Relaxed point defects in Cu2In2Se3S (C2)

Each is one defect in a periodic cell, named by the atoms that it adds and removes. Nearby atoms may have rearranged, and its site needn't be the most stable one. Unless it was free, the lattice is the bulk crystal's, which may come from another functional.

In in place of one Cu atom (Cu11In13S6Se18, charge +2), relaxed in r2SCAN:
48
Lattice="3.8827 -8.5892 5.1412 3.8827 8.5892 5.1412 -5.112 0 10.2705" pbc="T T T"
Se 1.375 -1.641 3.959
Se 1.219 4.233 4.017
In -0.636 -0.062 4.452
Se 3.895 1.541 5.159
Cu 2.049 2.933 5.858
Cu 2.002 -2.932 5.957
Se 0.149 1.469 6.415
In 4.599 -5.757 7.042
In 4.496 5.543 6.958
In 4.514 -0.113 7.088
S 2.581 -7.268 7.61
S 2.611 -1.641 7.701
S 2.619 4.078 7.724
In 0.661 5.547 8.223
In 0.619 -5.771 8.364
In 0.734 -0.176 8.44
Se -1.361 -1.509 9.168
Se 5.081 1.352 9.164
Se -1.34 4.214 9.173
Cu 3.245 -2.85 9.51
Cu -3.215 0.001 9.516
Cu 3.222 2.852 9.528
Se 1.339 -4.164 10.272
Se 1.323 1.542 10.292
Se 1.15 7.153 10.317
Cu -0.569 -2.853 11.024
Cu 5.865 -0.002 10.998
Cu -0.581 2.859 11.036
Se 4.004 -1.496 11.369
Se -2.44 1.345 11.366
Se 3.982 4.21 11.379
In 1.968 -0.111 12.211
In 1.835 -5.773 12.251
In 1.959 5.543 12.3
S 0.067 -1.637 12.829
S 0.021 4.079 12.848
S 0.026 -7.36 12.867
In -1.745 -0.039 13.444
In -1.891 -5.843 13.476
In -1.861 5.636 13.456
Se 2.527 1.354 14.292
Cu 0.689 -2.852 14.636
Cu 0.673 2.875 14.658
Se -1.219 -4.183 15.383
Se -1.23 7.269 15.397
Cu 3.212 0.073 16.207
Se 1.422 -1.512 16.519
Se 1.468 4.203 16.521

One Cu vacancy (Cu23In24S12Se36, charge -1), relaxed in r2SCAN:
95
Lattice="1.3267 8.5892 10.2765 -1.3267 8.5892 -10.2765 -12.8775 5.7261 -0.0119" pbc="T T T"
S -2.608 9.82 -7.704
S -9.044 12.686 -7.708
In -4.472 11.325 -7.116
In -10.99 14.172 -7.083
Se -6.537 9.95 -6.269
Se -13.044 12.868 -6.255
Cu -8.414 11.444 -5.903
Se -3.819 7.277 -5.153
Se -10.333 15.837 -5.155
Se -10.319 10.112 -5.148
Se -3.887 12.957 -5.14
Cu -12.208 11.498 -4.452
Cu -5.739 8.548 -4.418
Cu -5.757 14.315 -4.39
Cu -12.276 17.13 -4.356
Se -1.238 9.874 -4.08
Se -1.213 4.236 -4.022
Se -7.658 7.084 -4.031
Se -7.65 12.816 -4.032
In -3.278 5.647 -3.232
In -9.701 8.474 -3.203
In -3.203 11.298 -3.221
In -9.707 14.201 -3.215
S -5.157 9.807 -2.593
S -11.61 12.686 -2.588
S -5.161 15.541 -2.567
S -11.607 18.394 -2.579
In -7.065 5.616 -1.957
In -0.642 8.512 -1.98
In -7.048 11.331 -1.97
In -0.637 2.771 -1.95
In -0.629 14.199 -1.929
In -7.067 17.067 -1.948
Se -2.658 7.078 -1.126
Se -9.107 9.958 -1.136
Se -2.68 12.799 -1.136
Se -9.11 15.668 -1.13
Cu -4.557 2.867 -0.756
Cu -10.999 5.727 -0.751
Cu -4.541 8.584 -0.772
Cu -10.991 11.465 -0.778
Cu -4.546 14.307 -0.75
Cu -10.993 17.17 -0.756
Se -6.447 7.256 -0.01
Se -12.865 10.114 -0.012
Se -0.01 10.108 0.007
Se -6.442 12.964 -0.011
Se -0.014 15.836 0.012
Se -6.448 18.701 -0.002
Cu -1.878 5.732 0.748
Cu -8.342 8.604 0.743
Cu -8.32 14.319 0.745
Cu -1.896 11.474 0.756
Cu -1.9 17.215 0.766
Cu -8.338 20.056 0.751
Se -3.776 4.236 1.11
Se -10.208 7.089 1.118
Se -3.77 9.946 1.107
Se -10.206 12.811 1.105
Se -3.768 15.664 1.118
Se -10.223 18.547 1.107
In -5.822 5.616 1.935
In -12.294 8.444 1.932
In -5.813 11.336 1.942
In -12.256 14.2 1.933
In -5.8 17.064 1.942
In -12.242 19.963 1.991
S -1.276 6.945 2.579
S -7.719 9.815 2.566
S -1.284 12.694 2.571
S -7.718 15.547 2.564
In -3.183 8.476 3.184
In -9.641 11.326 3.183
In -3.17 14.239 3.239
In -9.624 17.079 3.175
Se -5.224 7.083 4.015
Se -11.665 9.923 4.011
Se -5.228 12.814 4.006
Se -11.665 15.676 4.007
Cu -0.663 5.708 4.394
Cu -7.11 8.583 4.385
Cu -0.671 11.459 4.386
Cu -7.111 14.312 4.379
Se -2.563 10.111 5.132
Se -9.001 12.965 5.129
Cu -4.449 11.469 5.883
Cu -10.882 14.326 5.883
Se 0.117 7.082 6.259
Se -6.324 9.951 6.251
In -1.929 8.476 7.078
In -8.38 11.331 7.08
S -3.834 12.685 7.706
S -10.281 15.547 7.707
Se -1.351 9.951 9.146
Se -7.787 12.814 9.146
